Relaxed structures from a DFT study of interstitial F in amorphous In-Zn oxide (In:Zn = 1:3)

They can include metastable forms and reference structures, such as a clean host or a free molecule. Learned potentials proposed many of the starting structures, and made any amorphous part.

A periodic cell (FIn18O81Zn54, charge -1), relaxed in r2SCAN:
154
Lattice="12.3941 0 0 0 12.3941 0 0 0 12.3941" pbc="T T T"
Zn 8.06 9.923 0.019
Zn 9.208 0.725 0.321
Zn 10.492 7.416 0.364
Zn 1.345 8.33 0.446
O 9.987 9.265 0.377
F 2.858 1.722 0.524
O 8.834 2.816 0.673
Zn 8.946 4.785 0.661
O 0.761 4.676 0.798
O 8.161 11.63 0.944
Zn 1.473 12.014 0.968
O 0.393 1.383 1.21
O 6.99 5.019 1.194
O 5.744 1.819 1.318
O 12.163 11.055 1.292
O 4.757 11.469 1.294
Zn 6.476 12.357 1.349
O 7.011 9.003 1.4
In 6.512 7.041 1.534
O 12.158 7.691 1.492
O 3.354 4.498 1.553
O 10.102 5.904 1.639
Zn 3.046 6.629 1.887
Zn 3.925 0.895 2.005
In 1.495 3.019 1.952
Zn 7.129 3.124 2.01
O 2.514 8.763 1.961
In 11.241 9.495 2.218
O 10.036 0.878 2.266
Zn 10.297 2.761 2.27
In 12.208 5.722 2.407
Zn 3.601 10.306 2.401
Zn 11.815 0.228 2.525
O 2.489 11.908 2.649
O 4.844 6.697 2.757
O 11.97 3.55 2.931
Zn 4.702 4.624 2.943
Zn 7.955 9.218 3.006
Zn 8.829 12.057 3.097
O 2.81 2.069 3.248
O 6.956 0.166 3.307
O 8.841 3.588 3.317
O 1.654 6.295 3.329
O 7.861 7.193 3.331
O 9.63 10.198 3.366
In 9.154 5.618 3.622
Zn 1.619 8.318 3.636
O 6.007 3.376 3.697
O 4.625 9.868 4.024
O 12.239 9.018 4.094
Zn 5.994 11.153 4.212
O 11.117 5.775 4.318
Zn 4.767 7.87 4.322
O 12.337 0.133 4.385
Zn 2.05 0.364 4.393
Zn 6.338 1.63 4.447
Zn 3.357 3.061 4.779
O 7.373 9.836 4.82
Zn 11.943 3.93 4.867
O 4.172 4.794 4.932
O 2.92 8.055 5.104
Zn 0.219 10.655 5.077
Zn 8.895 3.02 5.151
Zn 11.412 7.529 5.196
O 1.445 3.922 5.349
Zn 7.677 7.339 5.306
In 2.319 5.907 5.357
O 9.168 12.339 5.358
In 9.393 10.142 5.538
Zn 6.101 4.324 5.554
O 7.969 5.319 5.59
O 2.029 11.086 5.647
O 5.847 0.157 5.691
Zn 3.507 9.878 5.694
O 10.662 2.793 5.848
O 9.567 7.982 5.764
O 3.14 1.451 5.892
O 7.296 2.532 6.003
O 5.888 7.637 5.98
In 11.068 0.624 6.145
O 0.519 6.936 6.262
O 11.19 10.755 6.486
Zn 7.618 12.323 6.457
Zn 6.409 9.476 6.579
In 1.627 2.581 7.006
O 0.574 0.82 7.115
O 4.837 10.481 7.108
In 4.459 0.398 7.23
O 3.1 6.37 7.298
O 8.167 9.73 7.418
Zn 5.019 6.622 7.479
Zn 1.785 7.925 7.451
Zn 1.686 11.482 7.52
O 5.964 4.855 7.628
In 8.076 5.169 7.717
Zn 10.578 3.28 7.841
Zn 11.831 6.308 7.77
Zn 9.261 8.115 7.766
Zn 7.387 2.05 7.885
O 0.165 3.843 7.972
O 10.222 5.332 8.112
O 3.056 3.473 8.184
O 2.377 9.526 8.243
O 10.551 1.232 8.294
Zn 11.231 10.123 8.374
O 7.638 12.372 8.372
O 5.556 1.764 8.467
O 11.021 8.179 8.52
O 8.612 3.315 8.607
Zn 4.302 9.571 8.712
O 3.05 12.362 8.706
In 2.175 5.241 8.851
O 8.154 6.955 8.904
Zn 12.269 0.599 8.99
O 0.944 6.901 8.985
O 5.231 7.872 9.005
O 0.363 11.14 9.011
In 4.903 3.681 9.19
Zn 8.159 10.542 9.192
Zn 9.692 0.26 9.783
Zn 0.119 3.206 9.761
O 10.016 10.703 9.781
Zn 6.517 0.555 9.92
Zn 9.705 6.112 9.9
Zn 12.143 7.85 10.146
Zn 6.93 7.969 10.056
O 3.922 5.491 10.16
In 1.827 10.279 10.214
O 0.86 1.524 10.364
In 2.929 1.069 10.54
O 1.211 4.57 10.6
O 3.837 9.569 10.718
O 7.265 9.736 10.662
O 8.21 1.066 10.816
In 8.732 3.067 10.776
O 6.432 3.46 10.75
O 3.768 2.949 10.932
In 4.186 7.461 10.885
O 5.008 0.379 11.039
O 10.981 3.226 11.057
O 8.601 5.144 11.167
O 11.1 6.531 11.161
O 0.405 9.219 11.347
O 10.729 0.17 11.559
Zn 6.611 5.166 11.56
Zn 11.962 4.875 11.691
O 6.079 7.002 11.726
Zn 11.048 10.623 11.693
O 2.362 11.708 11.661
Zn 11.937 1.602 11.911
Zn 5.327 2.247 11.925
In 2.805 4.673 11.924
Zn 4.364 11.092 11.859
O 2.725 6.899 12.305

A periodic cell (FIn18O81Zn54, charge -1), relaxed in HSE06:
154
Lattice="12.3941 0 0 0 12.3941 0 0 0 12.3941" pbc="T T T"
Zn 8.059 9.918 0.029
Zn 9.199 0.73 0.322
Zn 10.514 7.422 0.363
Zn 1.353 8.326 0.449
O 10.003 9.271 0.383
F 2.85 1.728 0.522
O 8.829 2.823 0.675
Zn 8.937 4.789 0.658
O 0.76 4.679 0.811
O 8.147 11.636 0.938
Zn 1.477 12.024 0.963
O 0.388 1.391 1.201
O 6.989 5.031 1.192
O 5.733 1.819 1.318
O 12.175 11.057 1.308
O 4.752 11.454 1.277
O 7.041 8.972 1.409
Zn 6.458 12.351 1.364
O 3.362 4.504 1.537
In 6.502 7.037 1.534
O 12.161 7.695 1.505
O 10.113 5.899 1.625
In 1.475 3.018 1.945
Zn 3.049 6.625 1.886
Zn 3.916 0.91 2
Zn 7.114 3.135 2.008
O 2.517 8.762 1.966
In 11.254 9.504 2.214
O 10.029 0.878 2.269
Zn 10.281 2.759 2.287
In 12.216 5.724 2.408
Zn 3.605 10.312 2.406
Zn 11.81 0.237 2.518
O 2.504 11.927 2.645
O 4.85 6.701 2.755
O 11.968 3.556 2.93
Zn 4.694 4.628 2.95
Zn 7.975 9.183 3.022
Zn 8.824 12.038 3.076
O 2.782 2.093 3.241
O 6.955 0.154 3.313
O 8.839 3.614 3.319
O 1.655 6.286 3.335
O 7.86 7.165 3.339
O 9.64 10.184 3.365
In 9.176 5.628 3.594
Zn 1.622 8.307 3.637
O 6 3.37 3.703
O 4.625 9.868 4.029
O 12.245 9.026 4.085
Zn 6.001 11.146 4.239
O 11.118 5.787 4.299
Zn 4.765 7.871 4.33
O 12.328 0.141 4.384
Zn 2.037 0.369 4.391
Zn 6.364 1.622 4.453
Zn 3.318 3.07 4.781
O 7.381 9.831 4.821
Zn 11.943 3.927 4.862
O 4.16 4.794 4.93
O 2.921 8.047 5.112
Zn 0.211 10.666 5.074
Zn 8.884 3.101 5.174
Zn 11.419 7.538 5.184
Zn 7.692 7.306 5.311
O 1.438 3.931 5.377
In 2.315 5.909 5.362
O 9.176 12.319 5.374
In 9.393 10.139 5.536
Zn 6.095 4.311 5.561
O 7.992 5.29 5.611
O 2.024 11.086 5.645
O 5.851 0.155 5.707
Zn 3.506 9.883 5.693
O 10.655 2.796 5.845
O 9.569 7.985 5.762
O 3.137 1.462 5.899
O 7.3 2.524 6.006
O 5.903 7.618 5.98
In 11.061 0.629 6.139
O 0.515 6.931 6.257
O 11.185 10.755 6.477
Zn 7.625 12.315 6.468
Zn 6.413 9.458 6.579
In 1.625 2.585 7.019
O 0.569 0.833 7.097
O 4.842 10.469 7.108
In 4.462 0.417 7.222
O 3.096 6.354 7.299
O 8.174 9.727 7.414
Zn 5.017 6.614 7.484
Zn 1.786 7.908 7.456
Zn 1.694 11.49 7.516
O 5.967 4.846 7.64
In 8.071 5.166 7.733
Zn 10.583 3.279 7.838
Zn 11.836 6.301 7.77
Zn 9.271 8.109 7.764
Zn 7.386 2.062 7.89
O 0.163 3.829 7.987
O 10.217 5.335 8.108
O 3.048 3.477 8.195
O 2.368 9.518 8.249
O 10.559 1.232 8.289
Zn 11.238 10.132 8.367
O 7.641 12.382 8.38
O 5.553 1.772 8.461
O 11.029 8.188 8.519
O 8.611 3.325 8.619
Zn 4.288 9.561 8.708
O 3.06 12.384 8.684
In 2.186 5.241 8.864
O 8.154 6.95 8.897
Zn 12.279 0.597 8.97
O 0.945 6.879 8.981
O 5.219 7.864 9.014
O 0.376 11.14 9.007
In 4.893 3.673 9.196
Zn 8.171 10.54 9.187
Zn 9.685 0.275 9.779
Zn 0.141 3.214 9.78
O 10.024 10.721 9.772
Zn 6.516 0.572 9.919
Zn 9.706 6.103 9.897
Zn 12.147 7.838 10.139
Zn 6.922 7.963 10.055
O 3.922 5.489 10.168
In 1.822 10.272 10.211
O 0.866 1.52 10.349
In 2.927 1.065 10.521
O 1.225 4.581 10.614
O 6.413 3.463 10.749
O 3.82 9.555 10.718
O 7.29 9.722 10.658
O 8.21 1.091 10.811
In 8.733 3.076 10.78
O 3.751 2.942 10.924
In 4.186 7.458 10.889
O 4.998 0.382 11.023
O 10.983 3.235 11.057
O 8.596 5.138 11.163
O 11.097 6.53 11.158
O 0.423 9.206 11.336
O 10.718 0.175 11.561
Zn 6.61 5.165 11.564
O 2.355 11.713 11.638
Zn 11.968 4.878 11.696
O 6.065 7 11.731
Zn 11.027 10.628 11.68
Zn 4.351 11.098 11.843
Zn 11.939 1.595 11.893
Zn 5.31 2.24 11.921
In 2.815 4.675 11.924
O 2.735 6.897 12.302
